Relaxed point defects in Bi2Sn5O13 (P-1)

Each is one defect in a periodic cell, named by the atoms that it adds and removes. Nearby atoms may have rearranged, and its site needn't be the most stable one. Unless it was free, the lattice is the bulk crystal's, which may come from another functional.

Sn in place of one O atom (Bi12O77Sn31, charge +6), loosely relaxed in r2SCAN+rVV10:
120
Lattice="5.7577 7.6705 0.0205 -8.8299 3.9618 0.0005 -2.0185 -0.4798 18.4029" pbc="T T T"
O -1.74 1.569 0.091
O -2.962 5.373 0.44
O -4.301 2.936 0.699
O 2.517 6.822 0.7
O -5.214 6.897 0.846
Sn -4.848 4.786 1.142
Sn 2.291 8.781 1.125
Sn 3.133 4.991 1.196
O -2.189 7.681 1.448
Sn -1.215 5.851 1.471
Sn -0.41 1.98 1.63
Sn -2.482 9.826 1.599
O -8.217 4.168 1.876
O -0.765 4 2.029
O -4.243 9.459 2.553
O -2.096 1.458 2.665
O 1.201 8.559 2.819
O 2.113 4.847 2.88
O -5.313 4.758 3.017
O -1.276 9.98 3.204
O 0.77 2.338 3.291
O -0.454 6.266 3.259
Sn -7.281 4.412 3.747
Sn 0.365 4.29 3.802
Sn -0.52 8.215 3.85
Bi -3.354 2.469 4.219
Bi 3.266 6.332 4.262
Bi -4.506 6.697 4.514
O -8.83 3.819 4.924
O -2.181 7.737 4.931
O -1.237 3.823 4.951
O -6.313 5.459 5.242
O 1.38 5.278 5.261
O 0.495 9.154 5.264
O -4.83 8.781 5.689
O -2.674 1.172 5.768
O -3.745 5.334 5.924
Bi -0.431 1.355 6.435
Bi -1.488 5.289 6.535
Bi -2.481 9.175 6.549
Sn 2.261 4.769 7.059
Sn -5.495 4.894 7.066
Sn 1.311 8.679 7.055
O -4.726 3.028 7.391
O 2.035 6.792 7.413
O -5.835 6.878 7.492
O -7.342 4.337 7.577
O 0.422 4.259 7.611
O -0.587 8.2 7.579
O -0.95 -0.137 7.917
O -2.019 3.755 7.952
O -3.056 7.629 7.973
O -3.406 1.297 8.813
O -5.465 9.046 8.817
O -4.469 5.183 8.868
Sn -3.654 3.333 9.127
Sn 3.174 7.113 9.115
Sn -4.704 7.191 9.208
Sn -0.485 3.929 9.38
Sn -8.249 4.066 9.372
Sn -1.515 7.836 9.359
O -0.71 5.974 9.638
O 0.382 2.109 9.677
O -1.684 9.89 9.651
O -2.125 3.51 10.547
O -4.117 11.2 10.528
O -3.142 7.46 10.589
O -4.59 3.032 10.87
O 2.26 6.762 10.865
O -5.61 6.88 11.008
O -0.344 8.163 11.013
O 0.585 4.272 11.129
O -7.186 4.369 11.189
Sn -6.423 2.487 11.423
Sn 0.4 6.311 11.392
Sn -7.476 6.383 11.533
Bi -4.614 9.626 11.939
Bi -2.689 1.975 11.973
Bi -3.449 5.796 12.034
O -0.495 1.963 12.538
O -1.293 6.016 12.659
O -2.428 9.844 12.675
O -5.591 2.002 13.201
O 1.277 5.933 13.213
O -2.98 3.491 13.485
O 3.932 7.223 13.509
O -7.059 6.392 13.565
O -3.874 7.233 13.602
Bi -8.726 4.534 14.041
Bi -0.369 4.667 14.101
Bi -1.609 8.54 14.194
Sn -4.532 2.896 14.662
Sn -5.533 6.841 14.716
Sn 2.333 6.752 14.718
O -3.713 1.051 15.082
O -4.802 4.956 15.061
O -5.636 8.818 15.1
O -1.67 5.755 15.596
O -0.82 1.82 15.709
O -6.197 2.407 15.656
O 0.769 6.006 15.722
O -2.871 9.632 15.72
Sn -3.335 5.181 16.425
O -3.434 3.218 16.461
O -6.663 6.511 16.518
O 3.438 7.097 16.482
O -4.165 7.088 16.669
Sn -4.549 9.293 16.724
Sn -2.636 1.388 16.806
Sn -7.301 2.216 17.281
Sn -8.473 6.148 17.303
Sn -0.439 6.078 17.277
O -0.826 8.014 17.724
O 0.128 4.145 17.837
O -7.76 4.231 17.759
O -2.303 5.524 18.145
Sn -5.475 6.782 18.199
O -1.328 1.836 18.338
O -3.332 9.486 18.335
O -5.862 8.779 18.354

Sn in place of one O atom (Bi12O77Sn31, charge -2), loosely relaxed in r2SCAN+rVV10:
120
Lattice="5.7577 7.6705 0.0205 -8.8299 3.9618 0.0005 -2.0185 -0.4798 18.4029" pbc="T T T"
O -2.744 5.438 0.028
O -3.811 9.376 0.042
O -1.742 1.591 0.084
O -5.197 6.938 0.626
O -4.236 3.033 0.669
O 2.536 6.833 0.748
Sn -4.465 5.035 1.011
Sn 3.317 4.939 1.071
Sn 2.289 8.836 1.109
Sn -0.412 2.019 1.627
Sn -1.429 5.874 1.577
Sn -2.475 9.782 1.572
O -0.61 4.033 1.891
O -8.495 4.11 1.889
O -1.705 7.883 1.861
O -2.152 1.62 2.647
O -5.633 4.92 2.565
O -3.118 5.375 2.593
O -4.149 9.258 2.618
O 2.235 4.779 2.773
O 1.184 8.649 2.799
O -0.24 6.215 3.224
O -1.272 10.061 3.183
O 0.787 2.356 3.267
Sn -7.237 4.398 3.583
Sn -0.635 8.172 3.645
Sn 0.454 4.334 3.677
Bi -4.294 6.531 4.117
Bi -3.561 2.453 4.186
Bi 3.325 6.26 4.154
O -2.197 7.498 4.806
O -1.101 3.864 4.934
O -8.635 4.011 4.923
O -5.963 5.141 5.045
O 1.466 5.292 5.202
O 0.235 9.108 5.212
O -4.794 8.715 5.563
O -2.979 1.074 5.688
O -3.547 5.318 5.806
Bi 0.433 1.973 6.257
Bi -1.446 5.361 6.422
Bi -2.541 9.161 6.36
Sn -5.266 4.943 6.928
Sn 2.345 4.87 7.011
Sn 4.459 7.584 7.045
Sn 1.154 8.653 6.999
O -4.632 3.055 7.274
O -5.743 6.929 7.384
O 0.541 4.124 7.602
O -7.117 4.574 7.57
O 1.595 6.712 7.574
O -0.703 8.266 7.588
O -2.01 3.855 7.963
O -3.075 7.709 7.972
O -4.36 5.212 8.803
O -3.902 1.309 8.944
O -5.557 9.061 8.873
Sn -3.662 3.319 9.121
Sn -4.695 7.233 9.139
Sn -0.468 3.944 9.343
Sn -8.33 3.983 9.26
Sn 2.982 7.214 9.274
Sn -1.51 7.848 9.377
O 0.349 2.12 9.668
O -0.698 5.982 9.666
O -1.637 9.837 9.741
O -2.083 3.43 10.517
O -3.133 7.387 10.563
O -9.919 3.681 10.737
O -4.557 3.138 10.937
O -5.597 6.848 10.888
O -7.169 4.348 11.003
O 2.171 6.78 11.025
O 0.642 4.27 11.079
O -0.401 8.125 11.141
Sn -7.455 6.328 11.43
Sn -6.386 2.515 11.459
Sn 0.31 6.255 11.505
Bi -3.621 5.828 12.027
Bi -2.537 1.95 12.062
Bi -4.592 9.782 12.104
O -0.366 2.133 12.707
O -1.422 5.918 12.685
O -2.375 9.907 12.747
O -5.54 2.078 13.247
O -6.611 5.938 13.237
O 1.129 5.896 13.321
O -3.936 7.293 13.542
O -2.89 3.456 13.558
O 3.835 7.306 13.594
Bi -0.629 4.707 14.31
Bi -8.42 4.827 14.287
Bi -1.596 8.613 14.281
Sn -4.485 2.932 14.75
Sn -5.535 6.811 14.728
Sn 2.26 6.73 14.782
O -4.804 4.915 15.115
O -5.785 8.809 15.085
O -3.794 1.039 15.159
O -6.253 2.44 15.661
O 0.552 6.204 15.748
O -7.309 6.375 15.651
O -0.917 1.826 15.777
O -1.922 5.731 15.771
O -2.938 9.543 15.772
O -3.374 3.228 16.494
O 3.4 7.013 16.513
O -4.448 7.092 16.496
Sn -2.615 1.346 16.831
Sn -3.629 5.24 16.785
Sn -4.659 9.102 16.797
Sn -7.359 2.288 17.333
Sn -8.391 6.178 17.346
Sn -0.574 6.096 17.386
O -7.597 4.291 17.647
O -0.835 8.078 17.745
O 0.144 4.199 17.753
O -1.278 1.763 18.345
O -2.315 5.668 18.321
O -3.337 9.534 18.32

Sn in place of one O atom (Bi12O77Sn31, charge +3, atomic moments summing to 0.8 μB), loosely relaxed in r2SCAN+rVV10:
120
Lattice="5.7577 7.6705 0.0205 -8.8299 3.9618 0.0005 -2.0185 -0.4798 18.4029" pbc="T T T"
O -1.766 1.617 0.074
O -2.794 5.466 0.081
O -3.796 9.341 0.071
O 2.541 6.838 0.722
O -5.303 6.898 0.701
O -4.289 3.026 0.768
Sn 3.298 4.924 0.971
Sn -4.524 5.026 1.049
Sn 2.273 8.827 1.067
Sn -0.428 2.013 1.588
Sn -1.475 5.89 1.595
Sn -2.497 9.755 1.599
O -8.525 4.093 1.943
O -1.701 7.89 1.938
O -0.753 4.003 1.965
O -2.139 1.522 2.645
O 2.114 4.818 2.602
O -4.216 9.208 2.637
O -3.19 5.428 2.661
O -5.638 4.886 2.757
O 1.2 8.637 2.837
O 0.715 2.327 3.332
O -0.324 6.193 3.335
O -1.382 10.052 3.328
Sn 0.433 4.331 3.609
Sn -7.409 4.363 3.661
Sn -0.617 8.178 3.665
Bi 3.199 6.312 3.879
Bi -3.463 2.427 4.098
Bi -4.553 6.352 4.069
O -8.971 3.998 4.92
O -1.014 3.81 5.036
O -2.157 7.571 4.956
O 1.689 5.007 5.101
O -6.297 5.136 5.201
O 0.257 9.081 5.283
O -2.861 0.994 5.669
O -3.729 5.11 5.716
O -4.729 9.598 5.909
Bi 0.391 2.388 6.268
Bi -1.685 5.399 6.398
Bi -2.188 9.067 6.438
Sn 4.512 7.652 6.628
Sn -5.414 4.832 6.987
Sn 2.45 4.861 6.964
Sn 1.274 8.665 7.003
O -5.702 6.904 7.292
O -4.738 2.97 7.422
O 1.966 6.782 7.494
O 0.613 4.21 7.613
O -7.32 4.429 7.603
O -0.534 8.114 7.65
O -1.97 3.833 7.93
O -2.978 7.612 7.915
O -3.297 1.285 8.706
O -4.39 5.168 8.746
O -5.402 9.068 8.781
Sn -3.586 3.301 9.133
Sn -4.643 7.181 9.11
Sn 2.998 7.065 9.287
Sn -0.457 3.978 9.361
Sn -8.184 4.081 9.368
Sn -1.506 7.821 9.415
O 0.359 2.123 9.635
O -1.668 9.866 9.635
O -0.643 5.992 9.657
O -4.127 11.249 10.332
O -2.071 3.493 10.535
O -3.135 7.355 10.539
O -4.563 2.955 10.825
O -5.614 6.848 10.811
O 0.678 4.287 11.044
O 2.152 6.845 11.012
O -7.137 4.361 11.074
O -0.392 8.144 11.098
Sn -6.393 2.487 11.46
Sn 0.315 6.265 11.536
Sn -7.436 6.386 11.48
Bi -2.512 1.981 12.103
Bi -3.601 5.85 12.124
Bi -4.487 9.602 12.161
O -0.341 2.104 12.674
O -1.417 5.981 12.714
O -2.372 9.844 12.687
O -6.581 5.984 13.246
O -5.583 2.144 13.261
O 1.172 5.852 13.3
O -2.924 3.518 13.502
O -4.034 7.472 13.47
O 3.904 7.175 13.558
Bi -8.395 4.813 14.302
Bi -0.609 4.758 14.36
Bi -1.541 8.641 14.362
Sn -4.484 2.972 14.749
Sn 2.272 6.741 14.763
Sn -5.551 6.841 14.771
O -3.714 1.079 15.045
O -4.742 4.969 15.07
O -5.857 8.811 15.157
O -6.223 2.439 15.714
O -7.284 6.284 15.682
O 0.485 6.328 15.69
O -0.913 1.804 15.767
O -1.952 5.752 15.794
O -2.937 9.592 15.792
O -3.398 3.242 16.497
O 3.355 7.025 16.525
O -4.434 7.116 16.508
Sn -2.635 1.361 16.801
Sn -3.653 5.25 16.819
Sn -4.664 9.128 16.811
Sn -8.414 6.158 17.338
Sn -7.381 2.299 17.37
Sn -0.605 6.109 17.369
O 0.18 4.21 17.649
O -7.642 4.277 17.721
O -0.886 8.086 17.769
O -1.308 1.793 18.342
O -2.32 5.629 18.366
O -3.359 9.543 18.365

Sn in place of one O atom (Bi12O77Sn31, charge +5, atomic moments summing to 0.7 μB), loosely relaxed in r2SCAN+rVV10:
120
Lattice="5.7577 7.6705 0.0205 -8.8299 3.9618 0.0005 -2.0185 -0.4798 18.4029" pbc="T T T"
O -1.735 1.564 0.085
O -4.209 2.95 0.721
O 2.541 6.825 0.693
O -5.139 6.939 0.854
Sn 2.295 8.77 1.13
Sn -4.552 4.838 1.242
Sn 3.128 4.991 1.195
O -2.252 7.671 1.411
Sn -1.324 5.823 1.481
Sn -0.422 1.967 1.633
Sn -2.49 9.814 1.585
O -8.305 4.135 1.909
O -0.767 3.985 2.005
O -4.252 9.453 2.552
O -2.108 1.453 2.675
O 1.186 8.564 2.813
O 2.121 4.823 2.886
O -5.419 4.724 3.022
O -0.449 6.258 3.227
O -1.325 9.939 3.219
O 0.754 2.331 3.292
Sn -7.333 4.384 3.743
Sn 0.354 4.299 3.78
Sn -0.515 8.195 3.853
Bi -3.364 2.486 4.215
Bi 3.287 6.314 4.258
Bi -4.591 6.574 4.435
O -8.87 3.808 4.935
O -1.242 3.817 4.939
O -2.157 7.679 4.944
O 1.355 5.28 5.258
O -6.378 5.458 5.263
O 0.486 9.151 5.266
O -4.843 8.778 5.691
O -2.689 1.193 5.782
O -3.789 5.266 5.878
Bi -0.437 1.358 6.438
Bi -1.501 5.281 6.517
Bi -2.512 9.117 6.517
Sn 2.26 4.772 7.047
Sn -5.511 4.888 7.072
Sn 1.303 8.674 7.061
O -4.759 3.015 7.419
O 2.022 6.789 7.425
O -5.866 6.87 7.512
O -7.354 4.324 7.576
O 0.412 4.273 7.601
O -0.59 8.172 7.578
O -0.966 -0.116 7.928
O -2.026 3.744 7.947
O -3.058 7.593 7.971
O -3.419 1.292 8.825
O -5.446 9.051 8.796
O -4.467 5.18 8.863
Sn -3.66 3.328 9.129
Sn 3.165 7.109 9.125
Sn -4.709 7.19 9.202
Sn -0.489 3.924 9.373
Sn -8.26 4.056 9.369
Sn -1.514 7.831 9.359
O 0.374 2.105 9.67
O -0.728 5.966 9.652
O -1.694 9.877 9.655
O -2.125 3.502 10.54
O -4.119 11.193 10.534
O -3.146 7.467 10.585
O -4.589 3.024 10.878
O 2.251 6.741 10.87
O -5.614 6.893 10.996
O -0.335 8.157 11.016
O 0.591 4.266 11.106
O -7.168 4.369 11.151
Sn -6.426 2.482 11.425
Sn 0.39 6.294 11.405
Sn -7.477 6.379 11.532
Bi -2.683 1.968 11.973
Bi -3.466 5.823 12.043
Bi -4.606 9.621 11.959
O -0.487 1.97 12.543
O -1.313 6.029 12.676
O -2.414 9.845 12.683
O -5.594 2.049 13.222
O 1.25 5.913 13.222
O -2.962 3.5 13.462
O -6.999 6.318 13.54
O 3.925 7.217 13.505
O -3.887 7.281 13.569
Bi -8.721 4.533 14.039
Bi -0.457 4.698 14.16
Bi -1.575 8.596 14.244
Sn -4.493 2.929 14.675
Sn 2.313 6.749 14.706
Sn -5.509 6.846 14.72
O -3.703 1.056 15.061
O -4.756 4.974 15.094
O -5.636 8.838 15.082
O -0.769 1.763 15.746
O -6.151 2.436 15.697
O -1.755 5.722 15.667
O 0.707 6.058 15.71
O -2.828 9.739 15.728
O -3.336 3.2 16.419
O -6.677 6.549 16.486
O 3.424 7.093 16.463
Sn -3.406 5.161 16.607
O -4.142 7.176 16.618
Sn -4.509 9.323 16.694
Sn -2.617 1.371 16.804
Sn -7.266 2.281 17.333
Sn -0.469 6.084 17.297
Sn -8.442 6.1 17.366
O -0.825 8.042 17.735
O 0.132 4.128 17.841
O -7.652 4.26 17.9
Sn -5.489 6.857 18.126
O -2.238 5.559 18.245
O -4.792 4.941 18.34
O -5.856 8.845 18.324
O -3.317 9.528 18.336
O -1.318 1.798 18.353

Sn in place of one Bi atom (Bi11O78Sn31, charge +1), loosely relaxed in r2SCAN+rVV10:
120
Lattice="5.7577 7.6705 0.0205 -8.8299 3.9618 0.0005 -2.0185 -0.4798 18.4029" pbc="T T T"
O -1.74 1.564 0.061
O -2.755 5.459 0.097
O -3.762 9.295 0.099
O -4.217 2.994 0.698
O 2.568 6.796 0.696
O -5.29 6.864 0.758
Sn 2.289 8.774 1.048
Sn 3.331 4.907 1.053
Sn -4.482 4.986 1.064
Sn -0.41 1.939 1.587
Sn -1.413 5.806 1.634
Sn -2.437 9.704 1.631
O -8.443 4.041 1.926
O -0.712 3.924 2.048
O -1.654 7.824 1.964
O -2.137 1.449 2.638
O 2.18 4.85 2.721
O -3.122 5.341 2.657
O 1.141 8.595 2.734
O -4.173 9.256 2.66
O -5.516 4.701 2.774
O 0.892 2.281 3.162
O -1.381 9.998 3.413
O -0.394 6.05 3.463
Sn 0.527 4.188 3.698
Sn -7.321 4.355 3.659
Sn -0.605 8.092 3.72
Bi -3.567 2.425 4.031
Bi -4.422 6.311 4.129
Bi 3.311 6.282 4.084
O -8.955 4.029 4.883
O -2.174 7.604 4.954
O -6.249 5.252 5.135
O 1.524 5.135 5.182
O 0.537 8.975 5.167
O -0.731 3.306 5.263
O -4.737 9.07 5.749
O -2.696 1.395 5.798
O -3.679 5.074 5.754
Sn -0.682 1.375 6.254
Bi -1.422 5.126 6.385
Bi -2.566 9.123 6.369
Sn 2.353 4.846 6.99
Sn -5.503 4.935 6.963
Sn 1.281 8.718 7.022
O -4.881 3.042 7.431
O -7.483 4.671 7.441
O -5.76 6.943 7.378
O 2.057 6.857 7.365
O -0.555 8.131 7.547
O 0.495 4.412 7.657
O -1.061 0.212 7.873
O -1.994 3.748 7.927
O -3.025 7.652 7.898
O -5.364 9.144 8.731
O -3.49 1.351 8.801
O -4.44 5.225 8.751
Sn -3.676 3.372 9.119
Sn 3.127 7.184 9.106
Sn -4.657 7.251 9.108
Sn -8.283 4.168 9.246
Sn -1.498 7.908 9.308
Sn -0.478 4.029 9.376
O -1.697 9.968 9.542
O 0.301 2.189 9.685
O -0.751 6.04 9.682
O -4.13 11.286 10.443
O -2.125 3.575 10.519
O -3.126 7.482 10.511
O 2.191 6.832 10.831
O -5.617 6.947 10.828
O -4.597 3.078 10.858
O -7.158 4.434 10.968
O -0.377 8.241 11.004
O 0.638 4.346 11.08
Sn -6.447 2.57 11.4
Sn 0.349 6.365 11.45
Sn -7.444 6.429 11.457
Bi -3.547 5.923 12.04
Bi -4.585 9.769 12.019
Bi -2.537 2.034 12.051
O -2.418 9.923 12.629
O -0.359 2.153 12.667
O -1.383 6.083 12.682
O -5.623 2.186 13.218
O -6.604 6.011 13.237
O 1.192 5.974 13.239
O -2.935 3.528 13.5
O 3.868 7.285 13.505
O -3.968 7.405 13.503
Bi -0.581 4.805 14.274
Bi -8.408 4.856 14.276
Bi -1.624 8.686 14.266
Sn -4.504 2.967 14.728
Sn 2.301 6.753 14.745
Sn -5.518 6.831 14.75
O -3.74 1.076 15.064
O -4.775 4.949 15.11
O -5.817 8.815 15.125
O -6.242 2.434 15.678
O 0.534 6.25 15.679
O -7.264 6.3 15.69
O -0.898 1.824 15.775
O -1.923 5.694 15.796
O -2.953 9.605 15.788
O -3.418 3.227 16.495
O 3.376 7.024 16.513
O -4.406 7.109 16.503
Sn -2.624 1.369 16.791
Sn -3.639 5.235 16.826
Sn -4.662 9.117 16.824
Sn -7.356 2.265 17.347
Sn -0.571 6.049 17.356
Sn -8.381 6.139 17.362
O 0.223 4.172 17.708
O -7.618 4.255 17.731
O -0.857 8.036 17.728
O -1.301 1.781 18.334
O -2.282 5.561 18.379
O -3.321 9.493 18.369
